Relaxed structures: Fm-3m MgO(100) on Pnnm FeSe2(010)

6 cells of MgO(100) on 3 of FeSe2(010), with [011] along [101]; the film is strained by +2.0% and −4.6% in the plane and +1.0% along its normal. The learned potential PET-MAD placed the film on the substrate, for up to three pairs of terminations. DFT then relaxed up to 6 Å on each side of the interface, with the rest of the substrate held and the rest of the film rigid, and the same atoms of each slab alone.

The interface (24 Fe, 54 Mg, 54 O and 48 Se atoms), relaxed in r2SCAN+rVV10:
180
Lattice="3.5716 4.7704 0 -7.1433 4.7704 0 0 0 56" pbc="T T F"
Se -3.573 3.744 7.299
Se -0.001 3.744 7.299
Se -3.573 8.515 7.299
Fe -1.788 2.478 8.2
Fe 1.784 2.478 8.2
Fe -1.788 7.248 8.2
Se -0.001 1.02 8.776
Se -3.573 5.79 8.776
Se -0.001 5.79 8.776
Se -1.788 3.416 10.208
Se 1.784 3.416 10.208
Se -1.788 8.186 10.208
Fe -3.573 4.764 10.961
Fe -0.001 4.764 10.961
Fe -3.573 9.534 10.961
Se -1.788 1.367 11.709
Se -5.36 6.138 11.709
Se -1.788 6.137 11.709
Se -3.572 3.752 13.078
Se 0 3.752 13.078
Se -3.572 8.523 13.078
Fe -1.786 2.385 13.828
Fe 1.786 2.385 13.828
Fe -1.786 7.156 13.828
Se 0 1.018 14.578
Se -3.572 5.788 14.578
Se 0 5.788 14.578
Se -1.786 3.403 15.95
Se 1.786 3.403 15.95
Se -1.786 8.174 15.95
Fe 0 0 16.701
Fe -3.572 4.77 16.701
Fe 0 4.77 16.701
Se -1.786 1.367 17.451
Se -5.358 6.137 17.451
Se -1.786 6.137 17.451
Se -3.572 3.752 18.823
Se 0 3.752 18.823
Se -3.572 8.523 18.823
Fe -1.786 2.385 19.573
Fe 1.786 2.385 19.573
Fe -1.786 7.156 19.573
Se 0 1.018 20.323
Se -3.572 5.788 20.323
Se 0 5.788 20.323
Se -1.786 3.403 21.695
Se 1.786 3.403 21.695
Se -1.786 8.174 21.695
Fe 0 0 22.445
Fe -3.572 4.77 22.445
Fe 0 4.77 22.445
Se -1.786 1.367 23.196
Se -5.358 6.137 23.196
Se -1.786 6.137 23.196
Se -3.575 3.75 24.558
Se -0.001 3.753 24.562
Se -3.573 8.522 24.562
Fe -1.787 2.384 25.311
Fe 1.783 2.385 25.322
Fe -1.789 7.149 25.316
Se -3.576 5.804 26.049
Se -0.003 1.034 26.053
Se -0.001 5.806 26.055
Se -1.788 3.421 27.452
Se 1.777 3.431 27.477
Se -1.794 8.178 27.469
Fe -0.006 0.073 28.083
Fe -3.573 4.835 28.072
Fe 0.001 4.842 28.091
Se -5.367 6.073 28.93
Se -1.771 1.389 28.963
Se -1.8 6.115 28.956
Mg -1.409 2.576 31.814
O 0.677 2.992 31.808
O -1.702 4.565 31.799
O 2.469 5.351 31.832
Mg -6.157 5.775 31.831
Mg -1.995 6.567 31.81
O 0.086 6.962 31.842
O -2.296 8.558 31.799
Mg -3.785 4.176 31.874
Mg 0.379 4.975 31.864
O -4.07 6.162 31.859
Mg -4.379 8.142 31.862
Mg 0.676 2.981 33.949
Mg -1.702 4.574 33.948
Mg -2.297 8.549 33.948
O -1.402 2.587 33.952
O -3.784 4.176 33.964
O 0.38 4.969 33.958
Mg 2.469 5.371 33.953
O -6.166 5.767 33.954
Mg -4.077 6.166 33.955
O -1.995 6.563 33.954
Mg 0.084 6.959 33.951
O -4.38 8.153 33.962
Mg -1.404 2.587 36.07
O 0.679 2.984 36.072
Mg -3.785 4.177 36.072
O -1.701 4.575 36.072
Mg 0.382 4.971 36.071
O 2.465 5.37 36.072
Mg -6.165 5.767 36.07
O -4.082 6.165 36.074
Mg -1.998 6.563 36.069
O 0.085 6.959 36.073
Mg -4.38 8.153 36.071
O -2.297 8.55 36.072
O -1.404 2.587 38.19
Mg 0.68 2.985 38.19
O -3.785 4.177 38.19
Mg -1.701 4.575 38.19
O 0.382 4.972 38.19
Mg 2.466 5.37 38.19
O -6.166 5.767 38.19
Mg -4.082 6.165 38.19
O -1.999 6.562 38.19
Mg 0.085 6.96 38.19
O -4.38 8.152 38.19
Mg -2.296 8.55 38.19
Mg -1.404 2.587 40.303
O 0.68 2.985 40.303
Mg -3.785 4.177 40.303
O -1.701 4.575 40.303
Mg 0.382 4.972 40.303
O 2.466 5.37 40.303
Mg -6.166 5.767 40.303
O -4.082 6.165 40.303
Mg -1.999 6.562 40.303
O 0.085 6.96 40.303
Mg -4.38 8.152 40.303
O -2.296 8.55 40.303
O -1.404 2.587 42.416
Mg 0.68 2.985 42.416
O -3.785 4.177 42.416
Mg -1.701 4.575 42.416
O 0.382 4.972 42.416
Mg 2.466 5.37 42.416
O -6.166 5.767 42.416
Mg -4.082 6.165 42.416
O -1.999 6.562 42.416
Mg 0.085 6.96 42.416
O -4.38 8.152 42.416
Mg -2.296 8.55 42.416
Mg -1.405 2.586 44.532
O 0.679 2.984 44.514
Mg -3.786 4.176 44.532
O -1.702 4.574 44.514
Mg 0.381 4.971 44.532
O 2.465 5.369 44.514
Mg -6.167 5.766 44.532
O -4.083 6.164 44.514
Mg -2 6.561 44.532
O 0.084 6.959 44.514
Mg -4.381 8.151 44.532
O -2.297 8.549 44.514
O -1.405 2.586 46.622
Mg 0.681 2.983 46.641
O -3.786 4.176 46.622
Mg -1.7 4.573 46.641
O 0.381 4.971 46.622
Mg 2.467 5.368 46.641
O -6.167 5.766 46.622
Mg -4.081 6.163 46.641
O -2 6.561 46.622
Mg 0.085 6.958 46.641
O -4.381 8.151 46.622
Mg -2.296 8.549 46.641
Mg -1.403 2.585 48.745
Mg -3.785 4.176 48.745
Mg 0.382 4.971 48.745
Mg -6.166 5.766 48.745
Mg -1.999 6.561 48.745
Mg -4.38 8.151 48.745
O 0.68 2.983 48.759
O -1.701 4.573 48.759
O 2.466 5.368 48.759
O -4.082 6.163 48.759
O 0.085 6.959 48.759
O -2.296 8.549 48.759

The strained slab of Fm-3m MgO(100) alone (54 Mg and 54 O atoms), relaxed in r2SCAN+rVV10:
108
Lattice="3.5716 4.7704 0 -7.1433 4.7704 0 0 0 30.24" pbc="T T F"
O 0.678 2.992 6.629
O -1.703 4.582 6.629
O 2.464 5.377 6.629
O -4.084 6.172 6.629
O 0.083 6.967 6.629
O -2.298 8.557 6.629
Mg -1.405 2.594 6.668
Mg -3.787 4.184 6.668
Mg 0.38 4.979 6.668
Mg -6.168 5.774 6.668
Mg -2.001 6.569 6.668
Mg -4.382 8.16 6.668
O -1.405 2.594 8.773
Mg 0.678 2.992 8.767
O -3.787 4.184 8.773
Mg -1.703 4.582 8.767
O 0.38 4.979 8.773
Mg 2.464 5.377 8.767
O -6.168 5.774 8.773
Mg -4.084 6.172 8.767
O -2.001 6.569 8.773
Mg 0.083 6.967 8.767
O -4.382 8.16 8.773
Mg -2.298 8.557 8.767
Mg -1.405 2.594 10.889
O 0.678 2.992 10.889
Mg -3.787 4.184 10.889
O -1.703 4.582 10.889
Mg 0.38 4.979 10.889
O 2.464 5.377 10.889
Mg -6.168 5.774 10.889
O -4.084 6.172 10.889
Mg -2.001 6.569 10.889
O 0.083 6.967 10.889
Mg -4.382 8.16 10.889
O -2.298 8.557 10.889
O -1.405 2.594 13.007
Mg 0.678 2.992 13.007
O -3.787 4.184 13.007
Mg -1.703 4.582 13.007
O 0.381 4.979 13.007
Mg 2.464 5.377 13.007
O -6.168 5.774 13.007
Mg -4.084 6.172 13.007
O -2.001 6.57 13.007
Mg 0.083 6.967 13.007
O -4.382 8.16 13.007
Mg -2.298 8.557 13.007
Mg -1.405 2.594 15.12
O 0.678 2.992 15.12
Mg -3.787 4.184 15.12
O -1.703 4.582 15.12
Mg 0.381 4.979 15.12
O 2.464 5.377 15.12
Mg -6.168 5.774 15.12
O -4.084 6.172 15.12
Mg -2.001 6.57 15.12
O 0.083 6.967 15.12
Mg -4.382 8.16 15.12
O -2.298 8.557 15.12
O -1.405 2.594 17.234
Mg 0.678 2.992 17.234
O -3.787 4.184 17.234
Mg -1.703 4.582 17.234
O 0.381 4.979 17.234
Mg 2.464 5.377 17.234
O -6.168 5.774 17.234
Mg -4.084 6.172 17.234
O -2.001 6.57 17.234
Mg 0.083 6.967 17.234
O -4.382 8.16 17.234
Mg -2.298 8.557 17.234
Mg -1.407 2.593 19.349
O 0.677 2.991 19.331
Mg -3.788 4.183 19.349
O -1.704 4.581 19.331
Mg 0.379 4.978 19.349
O 2.463 5.376 19.331
Mg -6.169 5.773 19.349
O -4.085 6.171 19.331
Mg -2.002 6.568 19.349
O 0.082 6.966 19.331
Mg -4.383 8.158 19.349
O -2.299 8.556 19.331
O -1.407 2.593 21.44
O -3.788 4.183 21.44
O 0.379 4.978 21.44
O -6.169 5.773 21.44
O -2.002 6.568 21.44
O -4.383 8.158 21.44
Mg 0.679 2.99 21.458
Mg -1.702 4.58 21.458
Mg 2.465 5.375 21.458
Mg -4.083 6.171 21.458
Mg 0.084 6.966 21.458
Mg -2.298 8.556 21.458
Mg -1.405 2.593 23.563
O 0.678 2.991 23.576
Mg -3.786 4.183 23.563
O -1.703 4.581 23.576
Mg 0.381 4.978 23.563
O 2.464 5.376 23.576
Mg -6.168 5.773 23.563
O -4.084 6.171 23.576
Mg -2.001 6.568 23.563
O 0.083 6.966 23.576
Mg -4.382 8.158 23.563
O -2.298 8.556 23.576
